Relaxed crystal structures

Rb2VBr4Cl2 (I4/mmm), relaxed in r2SCAN+rVV10:
{"group": "I4/mmm", "cell": {"a": 7.434, "c": 9.542}, "sites": [["Rb", "4d", 0, 0.5, 0.25], ["V", "2a", 0, 0, 0], ["Br", "8h", 0.2393, 0.2393, 0], ["Cl", "4e", 0, 0, 0.2361]]}

Rb2PdI2Br4 (I4/mmm), relaxed in r2SCAN+rVV10:
{"group": "I4/mmm", "cell": {"a": 8.267, "c": 8.796}, "sites": [["Rb", "4d", 0, 0.5, 0.25], ["Pd", "2a", 0, 0, 0], ["Br", "8h", 0.2101, 0.2101, 0], ["I", "4e", 0, 0, 0.3365]]}

Rb2PtI6 (P4/mnc), relaxed in r2SCAN+rVV10:
{"group": "P4/mnc", "cell": {"a": 7.686, "c": 11.738}, "sites": [["Rb", "4d", 0, 0.5, 0.25], ["Pt", "2a", 0, 0, 0], ["I", "8h", 0.2826, 0.2074, 0], ["I", "4e", 0, 0, 0.2295]]}

RbSn2Cl5 (I4/mcm), relaxed in r2SCAN:
{"group": "I4/mcm", "cell": {"a": 8.099, "c": 14.433}, "sites": [["Rb", "4a", 0, 0, 0.25], ["Sn", "8h", 0.1787, 0.6787, 0], ["Cl", "4c", 0, 0, 0], ["Cl", "16l", 0.1687, 0.6687, 0.3693]]}

CsRbSnI6 (P-4n2), relaxed in r2SCAN+rVV10:
{"group": "P-4n2", "cell": {"a": 7.978, "c": 12.082}, "sites": [["Rb", "2c", 0, 0.5, 0.25], ["Cs", "2d", 0, 0.5, 0.75], ["Sn", "2a", 0, 0, 0], ["I", "8i", 0.2887, 0.2145, -0.0041], ["I", "4e", 0, 0, 0.2399]]}

CsRbZrI6 (P-4n2), relaxed in r2SCAN+rVV10:
{"group": "P-4n2", "cell": {"a": 8.084, "c": 11.777}, "sites": [["Rb", "2c", 0, 0.5, 0.25], ["Cs", "2d", 0, 0.5, 0.75], ["Zr", "2a", 0, 0, 0], ["I", "8i", 0.2769, 0.2202, -0.0043], ["I", "4e", 0, 0, 0.2441]]}

CsRbSnI6 (P4212), relaxed in r2SCAN+rVV10:
{"group": "P42_12", "cell": {"a": 7.986, "c": 12.064}, "sites": [["Rb", "2a", 0, 0, 0], ["Cs", "2b", 0, 0, 0.5], ["Sn", "2c", 0, 0.5, 0.2472], ["I", "2c", 0, 0.5, 0.0077], ["I", "2c", 0, 0.5, 0.4879], ["I", "8g", 0.2878, 0.7152, 0.2459]]}

Rb2ZrI6 (P4/mnc), relaxed in r2SCAN+rVV10:
{"group": "P4/mnc", "cell": {"a": 7.924, "c": 12}, "sites": [["Rb", "4d", 0, 0.5, 0.25], ["Zr", "2a", 0, 0, 0], ["I", "8h", 0.2997, 0.2004, 0], ["I", "4e", 0, 0, 0.2407]]}
